Relaxed surfaces of ScPt2Si (Cmcm)

Miller indices refer to the conventional cell with roughly a = 3.7 Å, b = 9.8 Å, c = 7.0 Å. A slab's termination, or an adsorbate's site, needn't be the most stable one. Unless it was free, the lattice is the bulk crystal's, which may come from another functional.

A (112) slab (12 Pt, 6 Sc and 6 Si atoms), relaxed in r2SCAN:
24
Lattice="5.2546 0 0 2.6123 9.8324 0 0 0 20.9722" pbc="T T F"
Si 4.452 9.202 7.58
Pt 3.284 1.264 7.692
Sc 4.661 3.936 8.031
Pt 4.647 6.815 8.03
Sc 7.012 8.374 8.121
Pt 1.836 5.497 8.225
Si 2.044 3.127 8.465
Pt 0.574 1.111 8.604
Si 3.174 6.675 9.874
Pt 4.618 8.773 10.086
Sc 3.445 1.413 10.351
Pt 3.311 4.263 10.427
Pt 5.892 3.176 10.545
Sc 5.758 6.027 10.621
Pt 7.197 8.499 10.886
Si 0.775 0.765 11.098
Pt 3.374 6.328 12.368
Si 1.904 4.313 12.507
Pt 2.112 1.943 12.747
Pt 4.556 0.624 12.942
Sc 4.542 3.504 12.941
Sc 4.803 8.898 12.851
Pt 5.919 6.176 13.28
Si 7.364 8.07 13.392

A (112) slab with CO added as an adsorbate (1 C, 1 O, 12 Pt, 6 Sc and 6 Si atoms), relaxed in r2SCAN with the first 12 atoms held:
26
Lattice="5.2546 0 0 2.6123 9.8324 0 0 0 20.9722" pbc="T T F"
Si 4.452 9.202 6.33
Pt 3.284 1.264 6.442
Sc 4.661 3.936 6.781
Pt 4.647 6.815 6.78
Sc 7.012 8.374 6.871
Pt 1.836 5.497 6.975
Si 2.044 3.127 7.215
Pt 0.574 1.111 7.354
Si 3.174 6.675 8.624
Pt 4.618 8.773 8.836
Sc 3.445 1.413 9.101
Pt 3.311 4.263 9.177
Pt 5.895 3.11 9.341
Sc 5.758 6.015 9.343
Pt 7.209 8.512 9.657
Si 0.759 0.738 9.877
Pt 3.346 6.308 11.14
Si 1.867 4.288 11.185
Sc 4.751 8.767 11.567
Pt 2.059 1.973 11.652
Pt 4.515 0.516 11.796
Sc 4.543 3.684 11.868
Pt 5.905 6.154 12.003
Si 7.327 8.009 12.194
C 3.578 1.813 12.986
O 4.008 2.669 13.761

A (112) slab with CO added as an adsorbate (1 C, 1 O, 12 Pt, 6 Sc and 6 Si atoms), relaxed in r2SCAN with the first 12 atoms held:
26
Lattice="5.2546 0 0 2.6123 9.8324 0 0 0 20.9722" pbc="T T F"
Si 4.452 9.202 6.33
Pt 3.284 1.264 6.442
Sc 4.661 3.936 6.781
Pt 4.647 6.815 6.78
Sc 7.012 8.374 6.871
Pt 1.836 5.497 6.975
Si 2.044 3.127 7.215
Pt 0.574 1.111 7.354
Si 3.174 6.675 8.624
Pt 4.618 8.773 8.836
Sc 3.445 1.413 9.101
Pt 3.311 4.263 9.177
Pt 5.915 3.141 9.322
Sc 5.766 6.04 9.365
Pt 7.219 8.549 9.66
Si 0.764 0.767 9.884
Pt 3.322 6.318 11.12
Si 1.891 4.311 11.254
Sc 4.706 8.8 11.575
Pt 2.051 1.984 11.656
Sc 4.557 3.532 11.694
Pt 4.502 0.544 11.829
Pt 5.863 6.14 12.024
Si 7.284 8.011 12.164
C 3.34 1.476 13.202
O 3.282 1.671 14.363

A (112) slab with CO added as an adsorbate (1 C, 1 O, 12 Pt, 6 Sc and 6 Si atoms), relaxed in r2SCAN with the first 12 atoms held:
26
Lattice="5.2546 0 0 2.6123 9.8324 0 0 0 20.9722" pbc="T T F"
Si 4.452 9.202 6.33
Pt 3.284 1.264 6.442
Sc 4.661 3.936 6.781
Pt 4.647 6.815 6.78
Sc 7.012 8.374 6.871
Pt 1.836 5.497 6.975
Si 2.044 3.127 7.215
Pt 0.574 1.111 7.354
Si 3.174 6.675 8.624
Pt 4.618 8.773 8.836
Sc 3.445 1.413 9.101
Pt 3.311 4.263 9.177
Pt 5.894 3.173 9.289
Sc 5.775 6.055 9.378
Pt 7.216 8.62 9.717
Si 0.775 0.783 9.871
Pt 3.342 6.29 11.107
Si 1.891 4.269 11.27
Pt 2.118 1.917 11.501
Sc 4.519 3.483 11.629
Sc 4.746 8.825 11.574
Pt 4.627 0.517 11.977
Pt 5.863 6.085 12.056
Si 7.29 7.935 12.115
C 4.611 1.186 13.726
O 4.598 1.583 14.805

A (112) slab (12 Pt, 6 Sc and 6 Si atoms), relaxed in HSE06+D4 with the first 12 atoms held:
24
Lattice="5.2546 0 0 2.6123 9.8324 0 0 0 20.9722" pbc="T T F"
Si 4.452 9.202 6.33
Pt 3.284 1.264 6.442
Sc 4.661 3.936 6.781
Pt 4.647 6.815 6.78
Sc 7.012 8.374 6.871
Pt 1.836 5.497 6.975
Si 2.044 3.127 7.215
Pt 0.574 1.111 7.354
Si 3.174 6.675 8.624
Pt 4.618 8.773 8.836
Sc 3.445 1.413 9.101
Pt 3.311 4.263 9.177
Pt 5.887 3.207 9.264
Sc 5.759 6.06 9.339
Pt 7.218 8.567 9.559
Si 0.791 0.802 9.806
Pt 3.378 6.389 11.049
Si 1.893 4.38 11.213
Pt 2.125 2.012 11.429
Pt 4.566 0.682 11.633
Sc 4.536 3.575 11.639
Sc 4.816 8.974 11.558
Pt 5.933 6.249 11.977
Si 7.369 8.126 12.037

A (112) slab with CO added as an adsorbate (1 C, 1 O, 12 Pt, 6 Sc and 6 Si atoms), relaxed in HSE06+D4 with the first 12 atoms held:
26
Lattice="5.2546 0 0 2.6123 9.8324 0 0 0 20.9722" pbc="T T F"
Si 4.452 9.202 6.33
Pt 3.284 1.264 6.442
Sc 4.661 3.936 6.781
Pt 4.647 6.815 6.78
Sc 7.012 8.374 6.871
Pt 1.836 5.497 6.975
Si 2.044 3.127 7.215
Pt 0.574 1.111 7.354
Si 3.174 6.675 8.624
Pt 4.618 8.773 8.836
Sc 3.445 1.413 9.101
Pt 3.311 4.263 9.177
Pt 5.893 3.134 9.331
Sc 5.765 6.055 9.299
Pt 7.225 8.578 9.6
Si 0.778 0.769 9.827
Pt 3.364 6.387 11.063
Si 1.869 4.363 11.151
Sc 4.785 8.852 11.532
Pt 2.108 2.045 11.572
Pt 4.522 0.595 11.727
Sc 4.548 3.787 11.781
Pt 5.932 6.238 11.938
Si 7.353 8.089 12.108
C 3.617 1.906 12.909
O 4.048 2.733 13.692

A (112) slab with CO added as an adsorbate (1 C, 1 O, 12 Pt, 6 Sc and 6 Si atoms), relaxed in HSE06+D4 with the first 12 atoms held:
26
Lattice="5.2546 0 0 2.6123 9.8324 0 0 0 20.9722" pbc="T T F"
Si 4.452 9.202 6.33
Pt 3.284 1.264 6.442
Sc 4.661 3.936 6.781
Pt 4.647 6.815 6.78
Sc 7.012 8.374 6.871
Pt 1.836 5.497 6.975
Si 2.044 3.127 7.215
Pt 0.574 1.111 7.354
Si 3.174 6.675 8.624
Pt 4.618 8.773 8.836
Sc 3.445 1.413 9.101
Pt 3.311 4.263 9.177
Pt 5.907 3.168 9.298
Sc 5.771 6.077 9.324
Pt 7.235 8.613 9.597
Si 0.784 0.799 9.828
Pt 3.338 6.39 11.05
Si 1.89 4.389 11.217
Sc 4.74 8.883 11.541
Pt 2.093 2.061 11.564
Sc 4.559 3.641 11.643
Pt 4.514 0.628 11.746
Pt 5.893 6.231 11.962
Si 7.309 8.097 12.077
C 3.368 1.55 13.123
O 3.293 1.738 14.276
